Relaxed surfaces of Co5Ga2As2 (R-3m)

Miller indices refer to the conventional cell with roughly a = 4.0 Å, c = 24.0 Å. A slab's termination, or an adsorbate's site, needn't be the most stable one. Unless it was free, the lattice is the bulk crystal's, which may come from another functional.

A (0001) slab (2 As, 5 Co and 2 Ga atoms, net moment 7.3 μB), relaxed in r2SCAN:
9
Lattice="3.9716 0 0 -1.9858 3.4395 0 0 0 20.6515" pbc="T T F"
As 0 0 7.022
Co 0 2.293 7.864
Ga 1.986 1.146 8.678
Co 0 0 9.489
Co 0 2.293 10.326
Co 1.986 1.146 11.163
Ga 0 0 11.973
Co 0 2.293 12.787
As 1.986 1.146 13.63

A (0001) slab with CO2H added as an adsorbate (6 As, 1 C, 15 Co, 6 Ga, 1 H and 2 O atoms, net moment 20.6 μB), relaxed in r2SCAN with the first 15 atoms held:
31
Lattice="0 6.879 0 -5.9574 3.4395 0 0 0 20.6515" pbc="T T F"
As 0 0 5.772
As -1.986 3.439 5.772
As -3.972 6.879 5.772
Co -3.972 2.293 6.614
Co 0 2.293 6.614
Co -1.986 5.732 6.614
Ga -1.986 1.146 7.428
Ga -3.972 4.586 7.428
Ga 0 4.586 7.428
Co 0 0 8.239
Co -1.986 3.439 8.239
Co -3.972 6.879 8.239
Co -3.972 2.293 9.076
Co 0 2.293 9.076
Co -1.986 5.732 9.076
Co -3.908 4.553 9.92
Co -2.043 7.993 9.897
Co -5.954 8.097 9.918
Ga 0 0.144 10.707
Ga -1.86 3.368 10.706
Ga -4.07 6.823 10.708
Co -3.964 2.293 11.51
Co -1.982 5.739 11.51
Co -5.893 5.768 12.123
As -3.875 4.525 12.375
As -0.004 4.698 12.374
As -2.033 7.999 12.364
C -5.787 5.816 14.04
O -4.698 6.475 14.538
O -0.629 1.88 14.799
H -4.769 6.426 15.506

A (0001) slab with CO2H added as an adsorbate (6 As, 1 C, 15 Co, 6 Ga, 1 H and 2 O atoms, net moment 21.3 μB), relaxed in r2SCAN with the first 15 atoms held:
31
Lattice="0 6.879 0 -5.9574 3.4395 0 0 0 20.6515" pbc="T T F"
As 0 0 5.772
As -1.986 3.439 5.772
As -3.972 6.879 5.772
Co -3.972 2.293 6.614
Co 0 2.293 6.614
Co -1.986 5.732 6.614
Ga -1.986 1.146 7.428
Ga -3.972 4.586 7.428
Ga 0 4.586 7.428
Co 0 0 8.239
Co -1.986 3.439 8.239
Co -3.972 6.879 8.239
Co -3.972 2.293 9.076
Co 0 2.293 9.076
Co -1.986 5.732 9.076
Co -3.924 4.545 9.901
Co -0.01 4.648 9.9
Co -2.027 8.002 9.875
Ga -0.009 0.116 10.73
Ga -1.888 3.374 10.729
Ga -4.115 6.796 10.71
Co -2.01 5.741 11.512
Co -3.977 9.146 11.514
Co -0.182 2.187 12.213
As -3.931 4.535 12.366
As -0.026 4.644 12.366
As -2.196 7.902 12.492
O -0.074 2.247 14.198
O -1.979 8.018 14.68
C -0.924 1.75 14.98
H -0.714 1.867 16.054

A (0001) slab with CO2H added as an adsorbate (6 As, 1 C, 15 Co, 6 Ga, 1 H and 2 O atoms, net moment 21.3 μB), relaxed in r2SCAN with the first 15 atoms held:
31
Lattice="0 6.879 0 -5.9574 3.4395 0 0 0 20.6515" pbc="T T F"
As 0 0 5.772
As -1.986 3.439 5.772
As -3.972 6.879 5.772
Co -3.972 2.293 6.614
Co 0 2.293 6.614
Co -1.986 5.732 6.614
Ga -1.986 1.146 7.428
Ga -3.972 4.586 7.428
Ga 0 4.586 7.428
Co 0 0 8.239
Co -1.986 3.439 8.239
Co -3.972 6.879 8.239
Co -3.972 2.293 9.076
Co 0 2.293 9.076
Co -1.986 5.732 9.076
Co 0 4.587 9.826
Co -1.986 1.147 9.922
Co -3.971 4.586 9.922
Ga 0 0.008 10.729
Ga -1.993 3.434 10.724
Ga -3.964 6.874 10.724
Co 0 2.339 11.557
Co -1.952 5.71 11.551
Co -4.005 9.15 11.551
As -1.974 1.141 12.404
As -3.982 4.581 12.404
As 0.001 4.584 12.533
O -5.945 7.86 14.469
O -5.945 10.109 14.702
C -5.943 8.985 15.153
H -5.939 8.777 16.237

A (0001) slab (6 As, 15 Co and 6 Ga atoms, net moment 21.7 μB), relaxed in r2SCAN with the first 15 atoms held:
27
Lattice="0 6.879 0 -5.9574 3.4395 0 0 0 20.6515" pbc="T T F"
As 0 0 5.772
As -1.986 3.439 5.772
As -3.972 6.879 5.772
Co -3.972 2.293 6.614
Co 0 2.293 6.614
Co -1.986 5.732 6.614
Ga -1.986 1.146 7.428
Ga -3.972 4.586 7.428
Ga 0 4.586 7.428
Co 0 0 8.239
Co -1.986 3.439 8.239
Co -3.972 6.879 8.239
Co -3.972 2.293 9.076
Co 0 2.293 9.076
Co -1.986 5.732 9.076
Co -3.955 4.576 9.911
Co -0.001 4.606 9.911
Co -2.005 8.014 9.914
Ga -1.963 3.427 10.697
Ga -5.956 3.465 10.697
Ga -3.991 6.868 10.707
Co -3.971 2.293 11.541
Co -1.986 5.733 11.54
Co -0.001 2.292 11.588
As -3.967 4.584 12.385
As 0 4.591 12.385
As -1.989 8.023 12.389
